Relaxed crystal structures

Tl4TiO4 (P4/mbm), relaxed in r2SCAN:
{"group": "P4/mbm", "cell": {"a": 11.64, "c": 3.188}, "sites": [["Tl", "8i", 0.03, 0.2429, 0], ["Ti", "2c", 0, 0.5, 0.5], ["O", "4g", 0.0779, 0.5779, 0], ["O", "4h", 0.3819, 0.8819, 0.5]]}

Tl4TiO4 (I-4), relaxed in r2SCAN:
{"group": "I-4", "cell": {"a": 8.92, "c": 4.854}, "sites": [["Ti", "2a", 0, 0, 0], ["O", "8g", 0.0824, 0.1479, 0.213], ["Tl", "8g", 0.3005, 0.0779, 0.4833]]}

Tl4TiO4 (P21/m), relaxed in r2SCAN:
{"group": "P2_1/m", "cell": {"a": 7.634, "b": 3.659, "c": 14.487, "beta": 76.78}, "sites": [["Ti", "2e", 0.0818, 0.25, 0.0696], ["O", "2e", 0.9925, 0.25, 0.9444], ["O", "2e", 0.3207, 0.25, 0.0305], ["O", "2e", 0.0198, 0.25, 0.1985], ["O", "2e", 0.0107, 0.75, 0.3952], ["Tl", "2e", 0.4126, 0.75, 0.903], ["Tl", "2e", 0.8105, 0.75, 0.2733], ["Tl", "2e", 0.2183, 0.25, 0.3079], ["Tl", "2e", 0.8022, 0.25, 0.483]]}

Tl4TiO4 (C2/m), relaxed in r2SCAN:
{"group": "C2/m", "cell": {"a": 19.544, "b": 3.666, "c": 12.987, "beta": 122.07}, "sites": [["Ti", "4i", 0.7647, 0, 0.1095], ["O", "4i", 0.7229, 0, 0.9256], ["O", "4i", 0.6767, 0, 0.1193], ["O", "4i", 0.8508, 0, 0.2661], ["O", "2a", 0, 0, 0], ["O", "2d", 0, 0.5, 0.5], ["Tl", "4i", 0.5486, 0, 0.9153], ["Tl", "4i", 0.1323, 0, 0.2072], ["Tl", "4i", 0.9976, 0, 0.3592], ["Tl", "4i", 0.3489, 0, 0.3968]]}

Tl4TiO4 (I-4), relaxed in r2SCAN:
{"group": "I-4", "cell": {"a": 11.616, "c": 10.319}, "sites": [["Ti", "8g", 0.9591, 0.1381, 0.11], ["O", "8g", 0.981, 0.1181, 0.9099], ["O", "8g", 0.9693, 0.124, 0.2953], ["O", "8g", 0.0658, 0.2664, 0.117], ["O", "8g", 0.8259, 0.2196, 0.1042], ["Tl", "8g", 1.0423, 0.3249, 0.3433], ["Tl", "8g", 0.9656, 0.1484, 0.6524], ["Tl", "8g", 0.0687, 0.3336, 0.8978], ["Tl", "8g", 0.7814, 0.265, 0.8784]]}

Tl4TiO4 (P42/n), relaxed in r2SCAN:
{"group": "P4_2/n", "origin": 1, "cell": {"a": 8.014, "c": 6.248}, "sites": [["Ti", "2a", 0, 0, 0], ["O", "8g", 0.0879, 0.173, 0.1521], ["Tl", "8g", 0.3664, 0.2006, 0.0006]]}

Tl4TiO4 (P21/m), relaxed in r2SCAN:
{"group": "P2_1/m", "cell": {"a": 7.675, "b": 3.726, "c": 14.108, "beta": 84.58}, "sites": [["Ti", "2e", 0.1058, 0.25, 0.0642], ["O", "2e", -0.0451, 0.25, 0.9518], ["O", "2e", 0.3324, 0.25, 0.0221], ["O", "2e", 1.0904, 0.25, 0.1938], ["O", "2e", 1.0284, 0.75, 0.3936], ["Tl", "2e", 0.3948, 0.75, 0.8998], ["Tl", "2e", 0.264, 0.75, 0.2594], ["Tl", "2e", 0.8474, 0.25, 0.318], ["Tl", "2e", 0.2017, 0.25, 0.4702]]}

Tl4TiO4 (C2/m), relaxed in r2SCAN:
{"group": "C2/m", "cell": {"a": 21.833, "b": 3.754, "c": 14.369, "beta": 129.94}, "sites": [["Ti", "4i", 0.3256, 0, 0.0809], ["O", "4i", 0.2051, 0, 0.9454], ["O", "4i", 0.3881, 0, 0.0404], ["O", "4i", 0.3834, 0, 0.2433], ["O", "2a", 0, 0, 0], ["O", "2c", 0, 0, 0.5], ["Tl", "4i", 0.8528, 0, 0.8939], ["Tl", "4i", 0.5318, 0, 0.15], ["Tl", "4i", 0.8505, 0, 0.3224], ["Tl", "4i", 0.5277, 0, 0.4077]]}

Tl4TiO4 (P21/m), relaxed in r2SCAN:
{"group": "P2_1/m", "cell": {"a": 7.637, "b": 3.667, "c": 55.636, "beta": 89.04}, "sites": [["Ti", "2e", 0.2406, 0.25, 0.0917], ["O", "2e", 0.1001, 0.25, 0.0599], ["O", "2e", 0.464, 0.25, 0.0818], ["O", "2e", 0.2297, 0.25, 0.1243], ["Tl", "2e", 0.5038, 0.75, 0.0497], ["Tl", "2e", 0.0496, 0.75, 0.1428], ["Ti", "2e", 0.0214, 0.75, 0.0562], ["O", "2e", 0.1619, 0.75, 0.088], ["O", "2e", 0.798, 0.75, 0.0661], ["O", "2e", 0.0322, 0.75, 0.0236], ["Tl", "2e", 0.7582, 0.25, 0.0982], ["Tl", "2e", 0.2121, 0.25, 0.0052], ["Ti", "2e", 0.5013, 0.25, 0.2397], ["O", "2e", 0.3634, 0.25, 0.2078], ["O", "2e", 0.7261, 0.25, 0.2305], ["O", "2e", 0.4854, 0.25, 0.2724], ["Tl", "2e", 0.7661, 0.75, 0.1982], ["Tl", "2e", 0.3157, 0.75, 0.2928], ["Ti", "2e", 0.2841, 0.75, 0.2041], ["O", "2e", 0.4246, 0.75, 0.2358], ["O", "2e", 0.061, 0.75, 0.2141], ["O", "2e", 0.2944, 0.75, 0.1715], ["Tl", "2e", 0.0254, 0.25, 0.2464], ["Tl", "2e", 0.4745, 0.25, 0.1531], ["O", "2e", 0.5764, 0.75, 0.3214], ["Tl", "2e", 0.7378, 0.25, 0.2979], ["Tl", "2e", 0.4232, 0.25, 0.3464], ["O", "2e", 0.6857, 0.25, 0.3731], ["Tl", "2e", 0.8392, 0.75, 0.3483], ["Tl", "2e", 0.5377, 0.75, 0.3987], ["O", "2e", 0.8075, 0.75, 0.424], ["Tl", "2e", -0.0447, 0.25, 0.3985], ["Tl", "2e", 0.6628, 0.25, 0.45], ["O", "2e", 0.9354, 0.25, 0.4747], ["Tl", "2e", 0.0799, 0.75, 0.4488], ["Tl", "2e", 0.7915, 0.75, 0.5007]]}

Tl4TiO4 (P-1), relaxed in r2SCAN:
{"group": "P-1", "cell": {"a": 8.576, "b": 8.861, "c": 11.487, "alpha": 99.13, "beta": 117.27, "gamma": 98.73}, "sites": [["Ti", "2i", 0.8938, 0.1326, 0.0142], ["Ti", "2i", 0.1174, -0.006, 0.2633], ["O", "2i", 0.9327, 0.9154, 0.0603], ["O", "2i", 0.1067, 0.2058, 0.21], ["O", "2i", 0.2848, -0.0364, 0.1735], ["O", "2i", 0.3515, 0.1027, 0.4301], ["O", "2i", 0.9737, 0.0371, 0.3402], ["O", "2i", 0.1148, 0.79, 0.2948], ["O", "2i", 0.7095, 0.1174, 0.0661], ["O", "2i", 0.0745, 0.6634, 0.0044], ["Tl", "2i", 0.3541, 0.2384, 0.1648], ["Tl", "2i", 0.5924, 0.8731, 0.1062], ["Tl", "2i", -0.1453, 0.5787, 0.0787], ["Tl", "2i", 0.8701, 0.2834, 0.2852], ["Tl", "2i", 0.3257, 0.7015, 0.2356], ["Tl", "2i", 0.3129, 0.3604, 0.4578], ["Tl", "2i", 0.6279, 0.0816, 0.429], ["Tl", "2i", 0.0969, 0.2064, 0.6101]]}

Tl4TiO4 (P21/m), relaxed in r2SCAN:
{"group": "P2_1/m", "cell": {"a": 15.882, "b": 3.697, "c": 14.934, "beta": 112.83}, "sites": [["Ti", "2e", 0.0733, 0.25, 0.0777], ["O", "2e", 0.9684, 0.25, 0.9426], ["O", "2e", 0.1771, 0.25, 0.0595], ["O", "2e", 0.0969, 0.25, 0.2078], ["Tl", "2e", 0.17, 0.75, 0.9375], ["Ti", "2e", 0.4123, 0.75, 0.9686], ["O", "2e", 0.5502, 0.75, 0.9992], ["O", "2e", 0.3514, 0.75, 0.8402], ["O", "2e", 0.3317, 0.75, 0.0282], ["Tl", "2e", 0.3515, 0.25, 0.1484], ["Tl", "2e", 0.0237, 0.75, 0.2638], ["Tl", "2e", 0.2459, 0.25, 0.3356], ["O", "2e", 0.1805, 0.75, 0.4137], ["Tl", "2e", 0.1134, 0.25, 0.4836], ["Tl", "2e", 0.3265, 0.75, 0.5519], ["O", "2e", 0.2633, 0.25, 0.6313], ["Tl", "2e", 0.1964, 0.75, 0.7033], ["Tl", "2e", 0.4159, 0.25, 0.7655]]}

Tl4TiO4 (P-1), relaxed in r2SCAN:
{"group": "P-1", "cell": {"a": 9.339, "b": 6.268, "c": 8.016, "alpha": 97.46, "beta": 68.14, "gamma": 87.71}, "sites": [["Ti", "2i", 0.2251, -0.1213, 0.0584], ["O", "2i", 0.876, 0.3417, 0.0005], ["O", "2i", 0.2448, 0.1149, 0.9393], ["O", "2i", 0.4251, 0.7754, 1.0103], ["O", "2i", 0.1306, -0.0219, 0.3], ["Tl", "2i", 0.8725, 0.1585, 0.425], ["Tl", "2i", 0.863, 0.6482, 0.2212], ["Tl", "2i", 0.4824, 0.9806, 0.2626], ["Tl", "2i", 0.2908, 0.4045, 0.1636]]}

Tl4TiO4 (P21/c), relaxed in r2SCAN:
{"group": "P2_1/c", "cell": {"a": 5.6, "b": 17.543, "c": 10.361, "beta": 122.53}, "sites": [["Tl", "4e", 0.017, 0.1776, 0.4999], ["Tl", "4e", 0.2375, 0.157, 0.2158], ["Tl", "4e", 0.2746, 0.5005, 0.2876], ["Tl", "4e", 0.2572, 0.6423, 0.7583], ["Ti", "4e", 0.469, 0.1832, 0.9689], ["O", "4e", 0.1656, 0.2074, 0.7801], ["O", "4e", 0.1982, 0.6979, 0.5242], ["O", "4e", 0.4315, 0.0843, 0.0049], ["O", "4e", 0.4532, 0.2416, 0.1093]]}

Tl4TiO4 (P21/c), relaxed in r2SCAN+rVV10:
{"group": "P2_1/c", "cell": {"a": 5.543, "b": 17.01, "c": 10.007, "beta": 123.32}, "sites": [["Tl", "4e", -0.0243, 0.1809, 0.4845], ["Tl", "4e", 0.2232, 0.1499, 0.2203], ["Tl", "4e", 0.2511, 0.4999, 0.2752], ["Tl", "4e", 0.2913, 0.6328, 0.7693], ["Ti", "4e", 0.44, 0.1802, 0.9689], ["O", "4e", 0.1264, 0.2046, 0.7731], ["O", "4e", 0.2234, 0.6889, 0.5264], ["O", "4e", 0.3889, 0.0805, 0.0124], ["O", "4e", 0.4355, 0.2436, 0.1133]]}

Tl4TiO4 (P-1), relaxed in r2SCAN+rVV10:
{"group": "P-1", "cell": {"a": 6.137, "b": 7.537, "c": 8.13, "alpha": 74.75, "beta": 80.27, "gamma": 79.8}, "sites": [["Tl", "2i", 0.1183, 0.1598, 0.2847], ["Tl", "2i", 0.122, 0.6543, 0.3052], ["Tl", "2i", 0.2901, 0.9835, 0.8737], ["Tl", "2i", 0.3155, 0.4753, 0.8534], ["Ti", "2i", 0.4573, 0.7969, 0.5087], ["O", "2i", 0.1996, 0.6728, 0.5786], ["O", "2i", 0.2964, 0.0198, 0.5619], ["O", "2i", 0.3759, 0.3571, 0.3303], ["O", "2i", 0.5011, 0.7706, 0.2854]]}
